Relaxed surfaces of Ta4MoC4 (I4/m)

Miller indices refer to the conventional cell with roughly a = 7.0 Å, c = 4.5 Å. A slab's termination, or an adsorbate's site, needn't be the most stable one. Unless it was free, the lattice is the bulk crystal's, which may come from another functional.

A (001) slab with H added as an adsorbate (16 C, 1 H, 4 Mo and 16 Ta atoms), relaxed in RPBE with the first 18 atoms held:
37
Lattice="6.993 0 0 0 6.993 0 0 0 21.6205" pbc="T T F"
C 4.882 0.729 6.111
C 0.729 2.111 6.111
C 6.264 4.882 6.111
C 2.111 6.264 6.111
Mo 0 0 6.319
Ta 2.727 1.302 6.328
Ta 5.691 2.727 6.328
Ta 1.302 4.266 6.328
Ta 4.266 5.691 6.328
C 2.822 1.39 8.424
C 5.603 2.822 8.424
C 1.39 4.171 8.424
C 4.171 5.603 8.424
Ta 4.898 0.728 8.481
Ta 0.728 2.095 8.481
Mo 3.496 3.496 8.46
Ta 6.265 4.898 8.481
Ta 2.095 6.265 8.481
Ta 2.772 1.402 10.635
Ta 5.591 2.772 10.636
Ta 1.402 4.222 10.636
Ta 4.222 5.591 10.636
Mo 0 0 10.671
C 4.886 0.673 10.694
C 0.673 2.107 10.694
C 6.32 4.886 10.694
C 2.107 6.32 10.694
H 0.002 0.003 12.83
Ta 4.798 0.767 12.786
Ta 0.767 2.195 12.785
Mo 3.496 3.497 12.8
Ta 6.226 4.797 12.786
Ta 2.195 6.226 12.786
C 2.765 1.392 13.007
C 5.601 2.765 13.007
C 1.392 4.229 13.008
C 4.228 5.601 13.008

A (001) slab with H added as an adsorbate (16 C, 1 H, 4 Mo and 16 Ta atoms), relaxed in RPBE with the first 18 atoms held:
37
Lattice="6.993 0 0 0 6.993 0 0 0 21.6205" pbc="T T F"
C 4.882 0.729 6.111
C 0.729 2.111 6.111
C 6.264 4.882 6.111
C 2.111 6.264 6.111
Mo 0 0 6.319
Ta 2.727 1.302 6.328
Ta 5.691 2.727 6.328
Ta 1.302 4.266 6.328
Ta 4.266 5.691 6.328
C 2.822 1.39 8.424
C 5.603 2.822 8.424
C 1.39 4.171 8.424
C 4.171 5.603 8.424
Ta 4.898 0.728 8.481
Ta 0.728 2.095 8.481
Mo 3.496 3.496 8.46
Ta 6.265 4.898 8.481
Ta 2.095 6.265 8.481
Mo 0 -0.001 10.636
Ta 2.772 1.395 10.634
Ta 5.591 2.774 10.641
Ta 1.4 4.222 10.627
Ta 4.227 5.586 10.639
C 4.887 0.674 10.698
C 0.675 2.108 10.693
C 6.322 4.893 10.71
C 2.105 6.313 10.704
Ta 4.776 0.755 12.789
Ta 0.773 2.193 12.777
Mo 3.532 3.496 12.785
Ta 6.262 4.831 12.815
Ta 2.154 6.21 12.8
C 2.771 1.39 12.992
C 5.617 2.756 13.014
C 1.427 4.173 12.959
C 4.23 5.605 13.009
H 0.254 6.475 13.614

A (001) slab with H added as an adsorbate (16 C, 1 H, 4 Mo and 16 Ta atoms), relaxed in RPBE with the first 18 atoms held:
37
Lattice="6.993 0 0 0 6.993 0 0 0 21.6205" pbc="T T F"
C 4.882 0.729 6.111
C 0.729 2.111 6.111
C 6.264 4.882 6.111
C 2.111 6.264 6.111
Mo 0 0 6.319
Ta 2.727 1.302 6.328
Ta 5.691 2.727 6.328
Ta 1.302 4.266 6.328
Ta 4.266 5.691 6.328
C 2.822 1.39 8.424
C 5.603 2.822 8.424
C 1.39 4.171 8.424
C 4.171 5.603 8.424
Ta 4.898 0.728 8.481
Ta 0.728 2.095 8.481
Mo 3.496 3.496 8.46
Ta 6.265 4.898 8.481
Ta 2.095 6.265 8.481
Ta 2.755 1.377 10.638
Ta 5.616 2.755 10.638
Ta 1.377 4.238 10.638
Ta 4.238 5.615 10.638
Mo 0 0 10.656
C 4.886 0.683 10.695
C 0.683 2.107 10.695
C 6.31 4.886 10.695
C 2.107 6.31 10.695
Ta 4.798 0.771 12.797
Ta 0.771 2.195 12.797
Ta 6.222 4.798 12.797
Ta 2.195 6.222 12.797
Mo 3.496 3.497 12.867
C 2.765 1.373 13.011
C 5.62 2.765 13.011
C 1.372 4.228 13.011
C 4.228 5.621 13.011
H 3.498 3.499 14.589

A (001) slab (20 C, 5 Mo and 20 Ta atoms), relaxed in r2SCAN:
45
Lattice="6.9397 0 0 0 6.9397 0 0 0 23.7925" pbc="T T F"
C 4.835 0.724 7.371
C 0.724 2.105 7.371
C 6.215 4.835 7.371
C 2.105 6.215 7.371
Mo 0 0 7.597
Ta 2.714 1.299 7.573
Ta 5.641 2.714 7.573
Ta 1.299 4.226 7.573
Ta 4.226 5.641 7.573
Ta 4.858 0.714 9.705
C 2.798 1.381 9.667
Ta 0.714 2.082 9.705
C 5.559 2.798 9.667
Mo 3.47 3.47 9.67
C 1.381 4.141 9.667
Ta 6.226 4.858 9.705
C 4.141 5.559 9.667
Ta 2.082 6.226 9.705
Mo 0 0 11.896
C 4.839 0.689 11.896
Ta 2.726 1.355 11.896
C 0.689 2.1 11.896
Ta 5.585 2.726 11.896
Ta 1.355 4.213 11.896
C 6.25 4.839 11.896
Ta 4.213 5.585 11.896
C 2.1 6.25 11.896
Ta 4.858 0.714 14.088
C 2.798 1.381 14.125
Ta 0.714 2.082 14.088
C 5.559 2.798 14.125
Mo 3.47 3.47 14.123
C 1.381 4.141 14.125
Ta 6.226 4.858 14.088
C 4.141 5.559 14.125
Ta 2.082 6.226 14.088
Mo 0 0 16.196
Ta 2.714 1.299 16.219
Ta 5.641 2.714 16.219
Ta 1.299 4.226 16.219
Ta 4.226 5.641 16.219
C 4.835 0.724 16.421
C 0.724 2.105 16.421
C 6.215 4.835 16.421
C 2.105 6.215 16.421

A (310) slab (20 C, 5 Mo and 20 Ta atoms), relaxed in r2SCAN:
45
Lattice="4.4463 0 0 2.2231 10.9726 0 0 0 23.7912" pbc="T T F"
C 4.446 0.078 7.364
C 4.447 4.327 7.405
C 2.223 6.575 7.439
C 4.447 8.793 7.386
Ta 2.223 4.476 7.607
Ta 4.447 6.628 7.62
Ta 4.447 10.865 7.616
Mo 4.446 2.191 7.703
Ta 2.224 8.782 7.674
Ta 4.447 0.019 9.663
Ta 2.223 2.226 9.718
C 4.447 2.178 9.709
C 2.223 4.423 9.695
Ta 4.447 4.382 9.665
C 4.446 6.589 9.701
Mo 4.446 8.756 9.693
C 4.446 10.969 9.681
Ta 2.223 6.563 9.777
Ta 4.447 10.926 11.788
C 4.446 0.015 11.89
Ta 4.446 2.149 11.893
C 2.223 2.193 11.866
Mo 2.223 4.389 11.896
C 2.223 6.586 11.925
Ta 4.446 6.629 11.898
C 4.446 8.763 11.901
Ta 2.223 8.824 12.003
Ta 2.223 2.215 14.015
Mo 4.446 0.022 14.099
C 4.446 2.189 14.09
C 2.223 4.355 14.096
Ta 4.446 4.396 14.126
Ta 2.223 6.552 14.073
C 4.446 6.6 14.083
C 2.223 8.782 14.11
Ta 4.446 8.759 14.128
Mo 4.447 6.587 16.089
Ta 4.446 10.969 16.117
Ta 4.446 2.15 16.171
Ta 2.223 4.302 16.185
Ta 2.223 8.886 16.175
C 2.223 2.203 16.352
C 4.446 4.451 16.386
C 4.446 8.7 16.427
C 2.223 10.957 16.405
